Relaxed surfaces of SrBi2O4 (C2/m)

Miller indices refer to the conventional cell with roughly a = 19.6 Å, b = 4.3 Å, c = 6.2 Å, beta = 95.6°. A slab's termination, or an adsorbate's site, needn't be the most stable one. Unless it was free, the lattice is the bulk crystal's, which may come from another functional.

A (100) slab (8 Bi, 16 O and 4 Sr atoms), relaxed in r2SCAN+rVV10:
28
Lattice="4.328 0 0 0 5.9911 0 0 0 31.6992" pbc="T T F"
Bi 0 0.906 7.698
O 2.164 0.298 8.045
O 0 4.812 8.136
Bi 2.164 4.121 8.223
O 0 1.737 9.55
O 2.164 4.22 10.227
Sr 2.164 0.666 10.757
Sr 0 3.5 11.346
O 0 5.932 11.889
O 2.164 2.436 12.539
Bi 0 0.051 13.896
O 2.164 5.348 14.017
O 0 3.876 14.089
Bi 2.164 3.245 14.408
Bi 2.164 0.368 17.291
O 0 5.728 17.61
O 2.164 4.255 17.682
Bi 0 3.562 17.804
O 2.164 1.177 19.16
O 0 3.671 19.811
Sr 0 0.113 20.353
Sr 2.164 2.946 20.942
O 2.164 5.383 21.472
O 0 1.876 22.149
Bi 2.164 5.482 23.476
O 0 4.791 23.563
O 2.164 3.315 23.654
Bi 0 2.706 24.001
